Relaxed structures from a DFT study of these cases:
- solid C6H18SSi2 (SMILES C[Si](C)(C)S[Si](C)(C)C); molecular crystal, 2 formula units per primitive cell
- gaseous C6H18SSi2 (SMILES C[Si](C)(C)S[Si](C)(C)C); 2 formula units per primitive cell

They can include metastable forms, forms that only their symmetry keeps from distorting, and reference structures, such as a clean host or a free molecule. Many lattices were held, and may come from another functional.

The crystal (C6H18SSi2), relaxed in rev-vdW-DF2 with the lattice free:
{"group": "C2/c", "cell": {"a": 18.506, "b": 5.631, "c": 11.503, "beta": 114.74}, "sites": [["C", "8f", 0.0788, 0.2651, 0.6283], ["C", "8f", 0.1311, 0.2669, 0.9209], ["C", "8f", 0.1821, 0.14, 0.2959], ["H", "8f", 0.0417, 0.4201, 0.6252], ["H", "8f", 0.0489, 0.1651, 0.5384], ["H", "8f", 0.0874, 0.4068, 0.9113], ["H", "8f", 0.1355, 0.3325, 0.6307], ["H", "8f", 0.14, 0.1577, 0.0053], ["H", "8f", 0.1643, 0.2678, 0.2163], ["H", "8f", 0.1881, 0.3547, 0.9383], ["H", "8f", 0.1993, 0.2408, 0.3857], ["H", "8f", 0.2348, 0.0422, 0.3001], ["S", "4e", 0, 0.1501, 0.25], ["Si", "8f", 0.1001, 0.077, 0.7736]]}

A free molecule (6 C, 18 H, 1 S and 2 Si atoms), relaxed in rev-vdW-DF2:
27
pbc="F F F"
H 0.273 -1.438 1.682
H 1.135 -2.891 1.129
H -0.55 -2.609 0.619
H 0.41 -2.995 -2.328
H 2.101 -3.194 -1.797
H 1.683 -1.949 -3.001
H 3.435 -1.096 0.025
H 2.564 0.377 0.519
H 3.068 0.171 -1.174
H 0.612 1.025 1.884
H -0.329 2.514 2.119
H 0.912 2.439 0.841
H -2.971 0.879 1.844
H -2.05 -0.617 1.549
H -3.268 -0.078 0.369
H -2.519 3.39 0.113
H -1.277 3.401 -1.168
H -2.771 2.458 -1.384
S -0.376 0.176 -1.514
C 0.412 -2.115 0.825
C 1.337 -2.454 -2.086
C 2.679 -0.358 -0.291
C 0.13 1.862 1.357
C -2.487 0.268 1.063
C -2.016 2.772 -0.648
Si 1.06 -1.221 -0.698
Si -1.195 1.285 0.152
